Relaxed structures from a DFT study of interstitial O in amorphous In-Ga-Zn oxide (In:Ga:Zn = 3:1:2)

They can include metastable forms and reference structures, such as a clean host or a free molecule. Learned potentials proposed many of the starting structures, and made any amorphous part.

A periodic cell (Ga12In36O97Zn24), relaxed in r2SCAN:
169
Lattice="12.9333 0 0 0 12.9333 0 0 0 12.9333" pbc="T T T"
O 4.856 8.471 0.026
O 12.612 10.555 0.135
O 7.221 6.745 0.193
O 7.966 4.078 0.299
O 7.123 10.588 0.311
Ga 1.102 4.917 0.506
O 7.677 0.679 0.649
Zn 3.304 2.499 0.615
In 6.091 4.785 0.765
O 10.275 2.94 0.931
O 4.33 5.685 1.023
O 10.753 12.567 1.004
O 12.248 4.978 1.067
In 8.926 11.519 1.078
Zn 11.209 6.611 1.18
O 0.165 0.61 1.291
O 1.779 6.548 1.31
Zn 8.439 7.726 1.355
O 12.109 8.341 1.408
In 1.253 8.73 1.355
Zn 5.919 9.297 1.372
O 2.017 3.687 1.535
O 9.629 9.476 1.51
Ga 12.542 11.808 1.546
In 3.567 11.836 1.999
O 3.115 1.013 2.072
O 1.61 11.062 2.055
O 5.595 12.579 2.114
In 10.846 1.412 2.232
In 8.896 4.241 2.226
O 9.565 6.365 2.201
Ga 7.248 0.974 2.505
In 3.133 5.353 2.689
O 7.117 8.419 2.673
Ga 11.088 9.262 2.655
O 8.753 2.119 2.817
O 4.724 10.088 2.782
O 6.879 4.884 2.857
O 8.059 12.129 2.944
In 1.231 1.369 2.969
O 12.074 10.753 3.009
O 12.456 2.467 3.244
In 12.477 4.499 3.364
O 1.649 8.641 3.42
Zn 4.15 1.938 3.477
O 6.044 1.977 3.464
O 4.251 6.83 3.737
In 6.216 11.281 3.737
O 10.36 4.291 3.767
O 12.108 6.561 3.767
In 6.374 6.756 3.818
O 10.699 0.239 3.931
O 4.109 3.902 3.937
O 1.469 5.224 4.072
Zn 8.398 8.872 4.105
In 1.054 10.699 4.145
In 3.685 8.783 4.219
O 10.354 8.786 4.257
In 10.15 6.34 4.372
O 0.659 12.765 4.526
O 2.458 1.862 4.632
Zn 9.331 2.494 4.646
In 6.199 3.661 4.74
In 9.082 12.174 4.818
O 8.262 7.046 4.874
In 0.768 7.276 4.906
O 3.068 10.665 4.911
O 7.729 10.399 5.066
O 8.04 0.887 5.328
In 2.431 3.83 5.387
O 5.529 8.392 5.381
O 5.472 12.276 5.416
Zn 11.18 9.861 5.644
In 11.831 0.569 5.66
O 8.178 3.768 5.676
O 6.124 5.596 5.659
O 0.168 9.541 5.672
Zn 1.887 0.533 5.951
O 10.672 2.234 6.031
O 2.56 7.612 5.97
Ga 4.108 11.379 6.249
O 10.577 11.686 6.24
In 4.413 6.627 6.255
O 0.513 3.773 6.354
O 5.55 2.645 6.539
O 10.306 5.864 6.512
In 8.04 5.706 6.643
In 6.514 0.821 6.684
O 3.518 4.81 6.819
In 6.8 9.258 6.775
O 12.847 6.822 6.89
O 2.894 12.37 7.14
O 0.287 0.785 7.253
O 2.972 2.205 7.398
In 9.254 2.778 7.401
In 12.062 4.864 7.383
O 10.905 9.291 7.513
O 4.93 10.283 7.534
Zn 10.939 7.422 7.58
Zn 0.245 9.844 7.563
Zn 1.034 2.532 7.72
O 7.681 7.556 7.695
Ga 4.426 3.452 7.793
Zn 1.652 7.118 7.76
O 7.77 10.636 8.042
O 8.04 1.292 8.103
O 4.509 7.491 8.199
In 9.893 10.967 8.163
Ga 3.612 0.715 8.343
O 5.359 0.097 8.356
O 8.45 4.477 8.39
O 11.023 3.406 8.643
O 1.638 8.87 8.672
O 5.371 4.745 8.777
In 3.669 9.281 8.926
O 12.771 11.01 8.992
Zn 0.454 12.798 9.012
O 2.378 5.937 9.111
In 6.1 11.254 9.209
Ga 4.211 6.05 9.315
O 10.045 6.865 9.263
Ga 8.299 7.405 9.416
O 1.01 3.304 9.511
O 12.42 5.684 9.532
O 2.284 0.46 9.614
Zn 10.004 4.84 9.566
O 9.902 12.376 9.556
O 4.196 2.522 9.654
Zn 7.015 4.312 9.712
In 8.264 0.816 10.055
Zn 12.07 2.618 10.087
Ga 1.105 5.085 10.105
O 5.225 9.647 10.33
Zn 2.394 2.352 10.397
O 7.485 6.089 10.481
In 0.802 9.819 10.529
O 2.725 10.691 10.485
O 12.53 0.792 10.617
O 7.101 2.605 10.716
Zn 11.402 6.884 10.719
O 7.915 8.711 10.651
O 7.176 12.079 10.816
O 4.541 6.595 11.011
O 12.159 8.621 10.989
Ga 5.332 2.306 11.138
O 9.7 1.395 11.436
Zn 8.047 10.436 11.353
In 3.04 12.591 11.411
In 10.927 12.585 11.389
O 4.954 0.537 11.463
O 10.199 4.716 11.471
In 6.227 7.742 11.497
O 1.768 5.348 11.796
O 12.712 3.174 11.947
O 12.86 11.43 11.899
Zn 3.812 9.772 11.951
O 9.797 10.886 12.042
Zn 8.678 5.793 12.128
O 2.301 1.508 12.161
Zn 0.38 1.372 12.428
O 10.257 7.19 12.439
O 2.091 8.715 12.382
In 10.912 9.186 12.538
In 3.24 6.864 12.612
Zn 8.553 2.29 12.699
Ga 11.257 3.893 12.699
O 4.964 3.133 12.765
O 3.998 11.469 12.93
In 6.046 12.4 12.858

A periodic cell (Ga12In36O97Zn24), relaxed in HSE06:
169
Lattice="12.9333 0 0 0 12.9333 0 0 0 12.9333" pbc="T T T"
O 4.896 8.475 0.024
O 12.585 10.624 0.131
O 7.24 6.725 0.189
O 7.958 4.061 0.314
O 7.133 10.604 0.318
Ga 1.127 4.949 0.52
Zn 3.286 2.478 0.608
O 7.654 0.685 0.664
In 6.093 4.766 0.774
O 10.271 2.949 0.932
O 4.353 5.693 1.019
O 12.266 4.986 1.057
In 8.911 11.517 1.084
O 10.684 12.611 1.065
Zn 11.231 6.628 1.164
O 0.181 0.561 1.29
O 1.809 6.557 1.327
Zn 8.461 7.705 1.354
O 12.144 8.353 1.415
In 1.291 8.755 1.396
Zn 5.933 9.292 1.394
O 2.049 3.715 1.516
O 9.658 9.49 1.506
Ga 12.387 11.846 1.544
In 3.592 11.818 1.995
O 3.101 0.99 2.09
O 1.716 10.95 2.087
O 5.593 12.576 2.128
In 8.892 4.243 2.228
O 9.594 6.349 2.192
In 10.81 1.455 2.27
Ga 7.235 0.977 2.513
In 3.154 5.355 2.683
O 7.142 8.385 2.67
Ga 11.107 9.256 2.656
O 8.743 2.126 2.827
O 4.764 10.084 2.818
O 6.885 4.883 2.858
O 8.051 12.131 2.946
In 1.215 1.318 2.978
O 12.101 10.746 2.994
O 12.473 2.474 3.186
In 12.478 4.495 3.341
Zn 4.134 1.946 3.476
O 6.035 1.988 3.466
O 1.655 8.6 3.46
O 4.27 6.833 3.722
O 10.364 4.282 3.755
O 12.113 6.536 3.79
In 6.381 6.745 3.819
In 6.218 11.301 3.761
O 10.708 0.245 3.939
O 4.107 3.907 3.937
O 1.469 5.209 4.049
Zn 8.406 8.859 4.111
In 1.083 10.691 4.131
In 3.695 8.77 4.227
O 10.365 8.789 4.248
In 10.16 6.319 4.367
O 0.658 12.75 4.529
O 2.426 1.882 4.626
Zn 9.291 2.475 4.673
In 6.188 3.66 4.747
In 9.081 12.179 4.8
O 8.279 7.02 4.863
In 0.789 7.234 4.902
O 3.075 10.627 4.943
O 7.729 10.392 5.059
O 8.013 0.859 5.321
In 2.422 3.841 5.372
O 5.53 8.368 5.392
O 5.47 12.273 5.433
Zn 11.193 9.857 5.647
In 11.818 0.549 5.676
O 8.166 3.765 5.691
O 6.131 5.593 5.655
O 0.177 9.59 5.673
Zn 1.882 0.547 5.95
O 10.64 2.192 6.046
O 2.568 7.57 5.968
O 10.554 11.689 6.221
In 4.423 6.614 6.262
Ga 4.107 11.374 6.258
O 0.52 3.815 6.372
O 5.548 2.64 6.54
O 10.315 5.867 6.51
In 8.049 5.708 6.633
In 6.513 0.827 6.691
O 3.529 4.796 6.794
In 6.783 9.248 6.769
O 12.847 6.845 6.887
O 2.901 12.384 7.129
O 0.284 0.807 7.238
O 2.972 2.205 7.405
In 9.264 2.798 7.418
In 12.071 4.899 7.39
O 10.839 9.302 7.494
Zn 0.327 9.89 7.54
O 4.918 10.271 7.535
Zn 10.927 7.44 7.574
Zn 1.041 2.558 7.716
O 7.677 7.551 7.685
Ga 4.419 3.449 7.786
Zn 1.66 7.128 7.759
O 7.728 10.627 8.021
O 8.038 1.319 8.1
In 9.822 10.961 8.105
O 4.498 7.479 8.197
O 5.361 0.086 8.349
Ga 3.619 0.718 8.341
O 8.458 4.495 8.385
O 11.029 3.437 8.633
O 1.666 8.884 8.674
O 5.342 4.733 8.794
In 3.68 9.269 8.933
O 12.81 11.021 8.974
Zn 0.467 12.818 8.997
O 2.374 5.926 9.102
In 6.086 11.246 9.204
Ga 4.2 6.051 9.322
O 10.039 6.89 9.268
Ga 8.285 7.407 9.409
O 1.013 3.314 9.521
O 12.422 5.699 9.535
O 9.848 12.344 9.509
O 2.303 0.445 9.615
Zn 10.016 4.866 9.57
O 4.195 2.505 9.656
Zn 7.011 4.313 9.691
In 8.223 0.81 10.041
Zn 12.074 2.635 10.084
Ga 1.105 5.096 10.11
O 5.193 9.678 10.32
Zn 2.391 2.334 10.392
O 7.487 6.088 10.476
In 0.795 9.855 10.513
O 2.7 10.696 10.524
O 12.501 0.789 10.58
O 7.861 8.719 10.624
O 7.086 2.603 10.698
Zn 11.41 6.931 10.707
O 7.165 12.068 10.798
O 4.527 6.628 11.007
O 12.19 8.651 11.014
Ga 5.327 2.308 11.141
In 10.899 12.567 11.29
O 9.661 1.344 11.421
Zn 8.05 10.433 11.363
In 3.066 12.588 11.41
O 4.964 0.541 11.482
O 10.209 4.72 11.481
In 6.237 7.714 11.515
O 1.752 5.377 11.799
O 12.686 3.137 11.948
O 12.797 11.445 11.893
Zn 3.816 9.772 11.969
O 9.805 10.896 12.049
Zn 8.681 5.777 12.124
O 2.289 1.477 12.154
Zn 0.364 1.335 12.416
O 10.274 7.223 12.435
O 2.126 8.709 12.437
In 3.255 6.877 12.63
In 10.939 9.208 12.554
Zn 8.564 2.272 12.709
Ga 11.267 3.897 12.71
O 4.953 3.136 12.763
O 4.027 11.478 12.931
In 6.051 12.403 12.868

A periodic cell (Ga12In36O97Zn24, charge -1, net moment 1 μB), relaxed in r2SCAN:
169
Lattice="12.9333 0 0 0 12.9333 0 0 0 12.9333" pbc="T T T"
O 4.881 8.471 0.024
O 3.964 11.457 0.027
O 7.245 6.745 0.174
O 7.965 4.048 0.299
O 7.139 10.574 0.298
Ga 1.066 4.876 0.441
O 12.818 10.26 0.392
O 7.667 0.653 0.641
Zn 3.299 2.526 0.604
In 6.098 4.78 0.742
O 10.286 2.885 0.934
O 4.36 5.719 1.027
O 10.765 12.499 0.985
O 12.229 4.932 1.073
Zn 11.105 6.503 1.136
In 8.937 11.495 1.075
O 0.05 0.669 1.266
O 1.749 6.511 1.269
In 1.109 8.583 1.256
Zn 8.431 7.738 1.359
Zn 5.917 9.31 1.373
Ga 12.623 11.757 1.447
O 2.041 3.738 1.493
O 12.009 8.141 1.548
O 9.629 9.461 1.534
O 3.157 1.091 2.029
In 3.614 11.91 2.024
O 5.635 12.569 2.115
In 10.94 1.366 2.213
In 8.876 4.187 2.231
O 9.498 6.316 2.197
O 1.592 11.637 2.329
Ga 7.245 0.952 2.499
In 3.12 5.341 2.655
O 7.104 8.423 2.677
Ga 11.1 9.274 2.686
O 8.742 2.09 2.806
O 6.857 4.868 2.848
O 4.715 10.112 2.781
O 8.071 12.103 2.949
In 1.242 1.123 2.991
O 12.072 10.773 3.022
O 12.543 2.401 3.295
O 1.625 8.735 3.312
In 12.513 4.435 3.364
Zn 4.148 1.956 3.465
O 6.046 1.954 3.477
O 10.375 4.245 3.738
O 4.224 6.834 3.724
O 12.108 6.473 3.84
In 6.353 6.746 3.8
In 6.23 11.262 3.753
O 4.113 3.905 3.925
O 10.669 0.307 3.971
O 1.491 5.228 4.056
Zn 8.402 8.849 4.112
In 3.658 8.796 4.182
In 1.022 10.732 4.181
O 10.352 8.769 4.28
In 10.136 6.29 4.35
O 2.472 1.804 4.62
Zn 9.347 2.448 4.63
In 6.201 3.649 4.731
O 0.6 12.758 4.702
O 8.25 7.016 4.848
In 9.092 12.162 4.817
In 0.751 7.3 4.877
O 3.046 10.64 4.954
O 7.736 10.38 5.073
O 8.044 0.869 5.348
In 2.426 3.796 5.342
O 5.513 8.394 5.361
O 5.473 12.253 5.429
O 6.102 5.592 5.647
Zn 11.179 9.868 5.647
In 11.815 0.612 5.712
O 8.181 3.769 5.651
O 0.163 9.506 5.677
O 2.534 7.63 5.929
Zn 1.889 0.559 6.029
O 10.671 2.287 6.053
In 4.377 6.625 6.217
O 0.518 3.773 6.326
Ga 4.095 11.374 6.266
O 10.574 11.69 6.254
O 5.571 2.64 6.544
O 10.284 5.861 6.5
In 8.018 5.707 6.627
In 6.517 0.802 6.7
O 3.506 4.793 6.783
In 6.773 9.256 6.774
O 12.834 6.818 6.884
O 2.911 12.371 7.186
O 0.269 0.848 7.311
In 12.045 4.861 7.327
O 2.978 2.189 7.391
In 9.226 2.802 7.397
O 10.91 9.289 7.517
O 4.925 10.276 7.548
Zn 10.938 7.42 7.551
Zn 0.227 9.845 7.582
Zn 1.054 2.576 7.727
Zn 1.626 7.168 7.745
O 7.671 7.555 7.677
Ga 4.419 3.449 7.767
O 7.767 10.63 8.038
O 8.062 1.281 8.108
O 4.499 7.502 8.161
In 9.898 10.961 8.174
O 5.378 0.088 8.379
Ga 3.627 0.721 8.398
O 8.429 4.494 8.386
O 11.012 3.463 8.624
O 1.615 8.902 8.679
O 5.35 4.734 8.775
In 3.643 9.283 8.936
O 12.734 11.049 8.976
Zn 0.418 12.843 9.039
O 2.381 5.978 9.074
O 10.043 6.884 9.245
In 6.1 11.23 9.224
Ga 4.215 6.069 9.29
Ga 8.293 7.411 9.397
O 1.038 3.357 9.502
O 12.411 5.708 9.542
O 2.267 0.468 9.638
O 4.194 2.482 9.633
Zn 10 4.88 9.565
O 9.892 12.333 9.6
Zn 7 4.308 9.713
In 8.278 0.802 10.063
Zn 12.085 2.733 10.065
Ga 1.115 5.14 10.08
O 5.218 9.622 10.329
Zn 2.385 2.364 10.402
O 12.462 0.912 10.55
O 7.489 6.092 10.466
O 2.747 10.692 10.488
O 7.901 8.73 10.61
In 0.772 9.971 10.6
O 7.086 2.585 10.691
Zn 11.424 6.967 10.676
O 7.181 12.062 10.825
O 4.562 6.592 10.991
O 12.18 8.688 10.986
Ga 5.324 2.272 11.128
Zn 8.125 10.438 11.337
In 10.98 12.576 11.407
O 4.908 0.514 11.48
O 9.694 1.353 11.465
O 10.155 4.652 11.469
In 6.235 7.759 11.486
In 2.947 12.582 11.465
O 1.791 5.355 11.765
O 0.183 11.803 11.783
O 12.75 3.232 11.955
Zn 3.804 9.76 11.965
O 9.868 10.842 12.043
Zn 8.688 5.792 12.113
O 2.277 1.539 12.161
Zn 0.355 1.367 12.39
O 10.287 7.197 12.386
O 2.13 8.663 12.361
In 3.255 6.846 12.595
In 11.027 9.192 12.631
Zn 8.566 2.256 12.725
O 4.955 3.158 12.723
Ga 11.24 3.856 12.695
In 6.045 12.374 12.833

A periodic cell (Ga12In36O97Zn24, charge -1, net moment 1 μB), relaxed in HSE06:
169
Lattice="12.9333 0 0 0 12.9333 0 0 0 12.9333" pbc="T T T"
O 4.92 8.478 0.019
O 3.993 11.471 0.031
O 7.254 6.721 0.171
O 7.965 4.031 0.317
O 7.155 10.592 0.317
O 12.82 10.268 0.422
Ga 1.086 4.913 0.467
Zn 3.288 2.512 0.589
O 7.655 0.663 0.66
In 6.104 4.763 0.755
O 10.295 2.875 0.933
O 4.378 5.718 1.024
O 12.241 4.935 1.062
Zn 11.114 6.511 1.122
In 8.944 11.482 1.095
O 10.743 12.49 1.055
O 0.05 0.641 1.268
O 1.772 6.52 1.291
In 1.114 8.586 1.276
Zn 8.447 7.715 1.359
Zn 5.922 9.313 1.393
O 2.072 3.761 1.474
O 9.65 9.46 1.536
Ga 12.577 11.752 1.469
O 12.028 8.133 1.568
O 3.152 1.097 2.038
In 3.622 11.921 2.014
O 5.63 12.575 2.128
In 10.945 1.369 2.22
In 8.881 4.18 2.237
O 9.516 6.294 2.191
O 1.622 11.655 2.367
Ga 7.246 0.963 2.51
In 3.139 5.344 2.653
O 7.115 8.391 2.671
Ga 11.113 9.267 2.691
O 8.744 2.097 2.811
O 6.865 4.866 2.849
O 4.729 10.125 2.804
In 1.239 1.1 2.991
O 12.086 10.76 3.046
O 8.06 12.106 2.951
O 12.561 2.41 3.249
O 1.635 8.735 3.321
In 12.512 4.432 3.361
Zn 4.139 1.975 3.466
O 6.044 1.969 3.478
O 10.382 4.244 3.734
O 4.242 6.844 3.705
In 6.359 6.733 3.798
In 6.224 11.289 3.768
O 4.116 3.917 3.93
O 12.116 6.454 3.872
O 10.663 0.331 3.983
O 1.492 5.217 4.032
Zn 8.4 8.841 4.112
In 3.666 8.79 4.182
In 1.041 10.735 4.186
In 10.143 6.277 4.345
O 10.351 8.767 4.274
O 2.448 1.829 4.615
Zn 9.335 2.43 4.646
In 6.202 3.65 4.737
O 0.59 12.756 4.708
O 8.262 6.996 4.837
In 9.087 12.171 4.798
In 0.757 7.295 4.876
O 3.045 10.604 4.987
O 7.725 10.375 5.062
O 8.019 0.845 5.343
In 2.416 3.814 5.328
O 5.509 8.376 5.369
O 5.468 12.254 5.44
O 6.11 5.591 5.643
Zn 11.187 9.863 5.64
In 11.806 0.597 5.721
O 8.177 3.766 5.661
O 0.169 9.515 5.668
O 2.537 7.595 5.912
Zn 1.882 0.579 6.023
O 10.649 2.248 6.073
In 4.387 6.62 6.216
O 10.551 11.689 6.23
O 0.523 3.82 6.343
Ga 4.095 11.371 6.271
O 5.571 2.639 6.545
O 10.291 5.869 6.498
In 8.029 5.709 6.615
In 6.517 0.811 6.705
O 3.515 4.791 6.758
In 6.759 9.248 6.762
O 12.834 6.843 6.891
O 2.925 12.397 7.166
O 0.27 0.874 7.296
In 12.053 4.897 7.341
O 2.98 2.203 7.4
In 9.233 2.819 7.408
O 10.876 9.305 7.504
O 4.917 10.269 7.546
Zn 10.924 7.437 7.551
Zn 0.268 9.852 7.56
Zn 1.058 2.604 7.721
Zn 1.642 7.167 7.741
O 7.663 7.552 7.667
Ga 4.414 3.455 7.754
O 7.736 10.618 8.015
O 8.062 1.305 8.107
In 9.838 10.958 8.118
O 4.47 7.492 8.157
O 5.382 0.077 8.37
Ga 3.639 0.733 8.386
O 8.438 4.512 8.377
O 11.018 3.486 8.616
O 1.642 8.908 8.672
O 5.318 4.726 8.791
In 3.65 9.281 8.94
O 12.777 11.055 8.945
Zn 0.437 12.856 9.014
O 2.37 5.956 9.071
In 6.097 11.222 9.215
Ga 4.195 6.07 9.295
O 10.031 6.906 9.251
Ga 8.275 7.411 9.391
O 1.037 3.359 9.512
O 12.405 5.719 9.545
O 2.294 0.45 9.631
O 4.196 2.464 9.639
Zn 10.013 4.897 9.569
O 9.845 12.3 9.559
Zn 6.997 4.31 9.687
In 8.244 0.793 10.05
Zn 12.085 2.72 10.057
Ga 1.103 5.141 10.09
O 5.181 9.661 10.318
Zn 2.382 2.344 10.393
O 12.447 0.884 10.522
O 7.487 6.09 10.462
O 2.712 10.697 10.532
O 7.842 8.735 10.585
In 0.755 9.996 10.567
O 7.079 2.586 10.667
Zn 11.419 7 10.673
O 7.175 12.048 10.81
O 4.542 6.625 10.984
O 12.213 8.698 11.012
Ga 5.329 2.283 11.128
In 10.941 12.554 11.331
Zn 8.12 10.427 11.357
In 3.02 12.587 11.441
O 4.945 0.524 11.503
O 9.661 1.305 11.45
O 10.171 4.663 11.482
In 6.24 7.728 11.503
O 1.763 5.386 11.774
O 0.051 11.759 11.767
O 12.722 3.187 11.94
Zn 3.805 9.762 11.985
Zn 8.688 5.775 12.112
O 9.867 10.842 12.053
O 2.274 1.497 12.15
Zn 0.345 1.331 12.376
O 10.294 7.232 12.389
O 2.168 8.655 12.426
In 3.269 6.851 12.613
In 11.055 9.214 12.644
Zn 8.586 2.236 12.743
O 4.952 3.168 12.716
Ga 11.253 3.852 12.701
In 6.065 12.378 12.853

A periodic cell (Ga12In36O97Zn24, charge -1, net moment 1 μB), relaxed in HSE06:
169
Lattice="12.9333 0 0 0 12.9333 0 0 0 12.9333" pbc="T T T"
O 7.235 6.742 0.111
O 4.061 11.469 0.055
O 7.915 4.056 0.298
O 7.154 10.637 0.29
Ga 1.108 4.872 0.454
O 7.543 0.772 0.627
Zn 3.282 2.509 0.573
In 6.071 4.787 0.738
O 10.458 12.846 0.697
O 10.254 2.946 0.909
Ga 0.471 11.685 0.9
O 12.254 4.965 1.038
O 4.38 5.779 1.021
O 12.467 10.119 1.039
Zn 11.15 6.591 1.113
In 8.933 11.52 1.068
O 0.076 0.539 1.22
O 1.786 6.487 1.259
Zn 8.488 7.711 1.266
In 1.049 8.469 1.387
Zn 5.949 9.312 1.356
O 2.061 3.718 1.494
O 9.728 9.545 1.561
O 3.136 1.011 2.017
In 10.998 1.363 2.073
In 3.705 11.858 2.053
In 8.872 4.21 2.215
O 9.52 6.292 2.151
O 12.152 7.834 2.159
O 5.681 12.558 2.167
O 1.699 11.435 2.302
Ga 7.215 0.969 2.491
In 3.164 5.347 2.63
O 7.157 8.386 2.602
Ga 11.233 9.351 2.702
O 8.675 2.152 2.809
O 6.846 4.87 2.831
O 4.783 10.092 2.822
O 8.133 12.134 2.931
In 1.237 1.137 2.965
O 12.561 2.415 3.083
In 12.527 4.429 3.278
Zn 4.139 1.941 3.429
O 1.641 8.705 3.412
O 6.028 1.929 3.513
O 10.388 4.26 3.692
O 4.245 6.842 3.724
O 11.83 10.718 3.743
In 6.352 6.748 3.765
In 6.284 11.27 3.77
O 4.139 3.899 3.869
O 1.518 5.208 3.935
O 10.568 0.652 4.03
Zn 8.446 8.823 4.04
O 10.353 8.574 4.238
In 3.673 8.793 4.218
In 0.985 10.72 4.238
In 10.124 6.367 4.26
O 2.474 1.815 4.567
Zn 9.382 2.319 4.59
O 12.144 6.06 4.554
In 6.208 3.646 4.696
O 0.618 12.8 4.67
O 8.196 6.984 4.798
In 9.14 12.131 4.782
O 3.042 10.653 4.932
In 0.749 7.365 4.962
O 7.785 10.358 5.019
In 2.432 3.808 5.238
O 8.049 0.798 5.307
O 5.516 8.372 5.371
O 5.493 12.218 5.437
Zn 11.264 9.861 5.526
O 8.238 3.687 5.598
O 6.12 5.552 5.642
In 11.845 0.579 5.746
O 0.273 9.418 5.802
Zn 1.914 0.627 6.035
O 10.686 2.357 6.039
O 2.548 7.557 5.965
O 0.508 3.625 6.147
In 4.393 6.58 6.212
Ga 4.089 11.369 6.259
O 10.578 11.8 6.251
O 5.546 2.636 6.498
O 10.184 5.957 6.469
In 6.51 0.82 6.64
In 11.934 4.851 6.649
In 8.019 5.755 6.592
O 3.478 4.755 6.714
In 6.794 9.259 6.732
O 12.816 6.746 7.081
O 2.922 12.39 7.159
O 0.234 0.856 7.339
O 2.928 2.161 7.369
In 9.234 2.916 7.434
O 10.909 9.367 7.441
O 4.917 10.248 7.516
Zn 10.996 7.458 7.597
Zn 1.011 2.643 7.708
Ga 4.374 3.424 7.717
O 7.687 7.594 7.664
Zn 0.236 9.79 7.694
Zn 1.652 7.114 7.807
O 8.042 1.387 8.013
O 7.75 10.657 7.972
In 9.855 10.999 8.117
O 4.443 7.417 8.152
O 5.389 0.091 8.344
Ga 3.619 0.716 8.41
O 8.484 4.614 8.357
O 11.103 3.537 8.455
O 5.28 4.696 8.757
O 1.667 8.833 8.77
In 3.713 9.217 8.938
O 2.33 5.836 9.088
O 12.846 11.007 9.108
Zn 0.416 12.824 9.076
In 6.086 11.218 9.165
Ga 4.15 6.011 9.309
O 10.108 7.014 9.297
Ga 8.328 7.432 9.381
O 0.961 3.321 9.504
Zn 10.372 5.019 9.53
O 9.754 12.39 9.528
O 2.263 0.424 9.645
O 4.141 2.45 9.58
Zn 7.004 4.353 9.603
In 8.085 0.875 9.955
Zn 12.027 2.659 10.006
O 12.323 5.717 10.007
Ga 1.049 5.092 10.154
O 5.36 9.552 10.248
Zn 2.348 2.34 10.364
O 7.417 6.141 10.391
O 2.954 10.624 10.438
O 12.358 0.791 10.628
O 6.962 2.636 10.578
O 7.984 8.723 10.642
In 0.963 9.974 10.668
Zn 11.441 7.175 10.818
O 7.116 12.101 10.781
O 4.493 6.675 10.957
Ga 5.245 2.311 11.102
O 9.53 1.598 11.236
O 12.285 8.856 11.181
Zn 8.05 10.464 11.31
In 6.235 7.775 11.416
In 10.66 12.801 11.399
O 4.848 0.563 11.507
O 10.099 4.758 11.471
In 2.91 12.558 11.506
O 1.866 5.283 11.79
O 12.622 3.182 11.899
Zn 8.549 5.701 12.034
Zn 3.846 9.781 12.001
O 9.808 10.941 11.981
O 2.25 1.587 12.135
O 1.03 11.688 12.098
Zn 0.341 1.394 12.362
O 10.309 7.404 12.505
O 2.113 8.725 12.524
In 3.252 6.884 12.598
In 10.963 9.384 12.641
Zn 8.534 2.28 12.716
O 4.918 3.205 12.699
Ga 11.193 3.935 12.657
In 6.035 12.423 12.805
O 4.921 8.486 12.923
